Relaxed surfaces of Hf5Rh3 (P63/mcm)

Miller indices refer to the conventional cell with roughly a = 7.9 Å, c = 5.5 Å. A slab's termination, or an adsorbate's site, needn't be the most stable one. Unless it was free, the lattice is the bulk crystal's, which may come from another functional.

A (0001) slab (40 Hf and 24 Rh atoms), relaxed in r2SCAN:
64
Lattice="7.915 0 0 0 13.7091 0 0 0 26.0206" pbc="T T F"
Hf 3.994 2.413 7.434
Hf 0.036 4.441 7.434
Rh 6.319 2.809 8.771
Rh 2.361 4.046 8.771
Rh 3.107 0.141 9.027
Hf 0.996 1.682 9.043
Hf 4.953 5.172 9.043
Rh 7.064 6.713 9.027
Hf 4.889 8.472 9.014
Hf 0.932 12.092 9.014
Hf 5.936 0.148 9.073
Hf 1.978 6.707 9.073
Rh 2.394 9.436 9.118
Rh 6.352 11.128 9.118
Hf 7.832 9.106 9.974
Hf 3.874 11.458 9.974
Hf 3.963 2.379 10.249
Hf 0.006 4.475 10.249
Rh 4.76 0.042 11.612
Rh 0.803 6.812 11.612
Hf 5.879 6.862 11.638
Hf 2.92 8.55 11.596
Rh 5.463 9.57 11.601
Rh 1.505 10.994 11.601
Hf 6.878 12.013 11.596
Hf 1.921 13.701 11.638
Hf 7.003 1.646 11.742
Rh 1.622 2.732 11.713
Rh 5.58 4.122 11.713
Hf 3.045 5.209 11.742
Hf 7.829 9.107 12.905
Hf 3.872 11.456 12.905
Hf 4.043 2.253 13.116
Hf 0.086 4.602 13.116
Hf 4.87 8.501 14.279
Rh 2.335 9.587 14.308
Rh 6.293 10.977 14.308
Hf 0.912 12.063 14.279
Hf 5.994 0.008 14.383
Hf 1.037 1.696 14.424
Rh 6.41 2.715 14.42
Rh 2.452 4.139 14.42
Hf 4.995 5.159 14.424
Hf 2.036 6.847 14.383
Rh 7.112 6.897 14.409
Rh 3.155 13.667 14.409
Hf 7.909 9.234 15.772
Hf 3.952 11.33 15.772
Hf 4.041 2.251 16.047
Hf 0.083 4.603 16.047
Rh 1.563 2.581 16.902
Rh 5.521 4.273 16.902
Hf 5.937 7.003 16.947
Hf 1.979 13.561 16.947
Hf 6.983 1.617 17.007
Hf 3.026 5.238 17.007
Rh 0.851 6.996 16.994
Hf 2.962 8.537 16.977
Hf 6.919 12.027 16.977
Rh 4.808 13.568 16.994
Rh 5.554 9.663 17.25
Rh 1.596 10.9 17.25
Hf 7.879 9.268 18.586
Hf 3.921 11.296 18.586

A (0001) slab with H added as an adsorbate (1 H, 40 Hf and 24 Rh atoms), relaxed in r2SCAN with the first 46 atoms held:
65
Lattice="7.915 0 0 0 13.7091 0 0 0 26.0206" pbc="T T F"
Hf 3.994 2.413 6.184
Hf 0.036 4.441 6.184
Rh 6.319 2.809 7.521
Rh 2.361 4.046 7.521
Rh 3.107 0.141 7.777
Hf 5.936 0.148 7.823
Hf 0.996 1.682 7.793
Hf 4.953 5.172 7.793
Hf 1.978 6.707 7.823
Rh 7.064 6.713 7.777
Hf 4.889 8.472 7.764
Hf 0.932 12.092 7.764
Rh 2.394 9.436 7.868
Rh 6.352 11.128 7.868
Hf 7.832 9.106 8.724
Hf 3.874 11.458 8.724
Hf 3.963 2.379 8.999
Hf 0.006 4.475 8.999
Hf 2.92 8.55 10.346
Hf 6.878 12.013 10.346
Rh 4.76 0.042 10.362
Rh 0.803 6.812 10.362
Hf 5.879 6.862 10.388
Rh 5.463 9.57 10.351
Rh 1.505 10.994 10.351
Hf 1.921 13.701 10.388
Hf 7.003 1.646 10.492
Rh 1.622 2.732 10.463
Rh 5.58 4.122 10.463
Hf 3.045 5.209 10.492
Hf 7.829 9.107 11.655
Hf 3.872 11.456 11.655
Hf 4.043 2.253 11.866
Hf 0.086 4.602 11.866
Hf 4.87 8.501 13.029
Hf 0.912 12.063 13.029
Hf 5.994 0.008 13.133
Hf 2.036 6.847 13.133
Rh 2.335 9.587 13.058
Rh 6.293 10.977 13.058
Hf 1.037 1.696 13.174
Rh 6.41 2.715 13.17
Rh 2.452 4.139 13.17
Hf 4.995 5.159 13.174
Rh 7.112 6.897 13.159
Rh 3.155 13.667 13.159
Hf 7.904 9.244 14.515
Hf 3.917 11.32 14.519
Hf 4.019 2.235 14.804
Hf 0.105 4.617 14.814
Rh 5.565 4.208 15.6
Rh 1.56 2.58 15.669
Hf 3.071 5.272 15.748
Rh 0.804 7.03 15.733
Hf 5.872 6.996 15.729
Hf 6.918 12.03 15.72
Hf 1.967 13.557 15.699
Rh 4.798 13.557 15.737
Hf 6.971 1.625 15.757
Hf 2.967 8.492 15.779
Rh 5.554 9.697 15.989
Rh 1.584 10.899 16.004
H 3.987 6.907 16.616
Hf 7.86 9.227 17.321
Hf 3.921 11.298 17.332

A (0001) slab with H added as an adsorbate (1 H, 40 Hf and 24 Rh atoms), relaxed in r2SCAN with the first 46 atoms held:
65
Lattice="7.915 0 0 0 13.7091 0 0 0 26.0206" pbc="T T F"
Hf 3.994 2.413 6.184
Hf 0.036 4.441 6.184
Rh 6.319 2.809 7.521
Rh 2.361 4.046 7.521
Rh 3.107 0.141 7.777
Hf 5.936 0.148 7.823
Hf 0.996 1.682 7.793
Hf 4.953 5.172 7.793
Hf 1.978 6.707 7.823
Rh 7.064 6.713 7.777
Hf 4.889 8.472 7.764
Hf 0.932 12.092 7.764
Rh 2.394 9.436 7.868
Rh 6.352 11.128 7.868
Hf 7.832 9.106 8.724
Hf 3.874 11.458 8.724
Hf 3.963 2.379 8.999
Hf 0.006 4.475 8.999
Hf 2.92 8.55 10.346
Hf 6.878 12.013 10.346
Rh 4.76 0.042 10.362
Rh 0.803 6.812 10.362
Hf 5.879 6.862 10.388
Rh 5.463 9.57 10.351
Rh 1.505 10.994 10.351
Hf 1.921 13.701 10.388
Hf 7.003 1.646 10.492
Rh 1.622 2.732 10.463
Rh 5.58 4.122 10.463
Hf 3.045 5.209 10.492
Hf 7.829 9.107 11.655
Hf 3.872 11.456 11.655
Hf 4.043 2.253 11.866
Hf 0.086 4.602 11.866
Hf 4.87 8.501 13.029
Hf 0.912 12.063 13.029
Hf 5.994 0.008 13.133
Hf 2.036 6.847 13.133
Rh 2.335 9.587 13.058
Rh 6.293 10.977 13.058
Hf 1.037 1.696 13.174
Rh 6.41 2.715 13.17
Rh 2.452 4.139 13.17
Hf 4.995 5.159 13.174
Rh 7.112 6.897 13.159
Rh 3.155 13.667 13.159
Hf 7.909 9.24 14.52
Hf 3.933 11.325 14.522
Hf 4.024 2.228 14.795
Hf 0.108 4.615 14.8
Rh 5.576 4.191 15.645
Hf 6.967 1.641 15.747
Rh 1.558 2.582 15.658
Hf 3.064 5.273 15.746
Rh 0.844 7.002 15.738
Hf 5.918 6.995 15.718
Hf 2.964 8.518 15.735
Hf 6.912 12.019 15.72
Hf 1.971 13.555 15.694
Rh 4.803 13.559 15.741
Rh 5.551 9.663 15.978
Rh 1.591 10.898 16.012
H 4.97 5.321 16.865
Hf 7.86 9.248 17.329
Hf 3.922 11.277 17.333
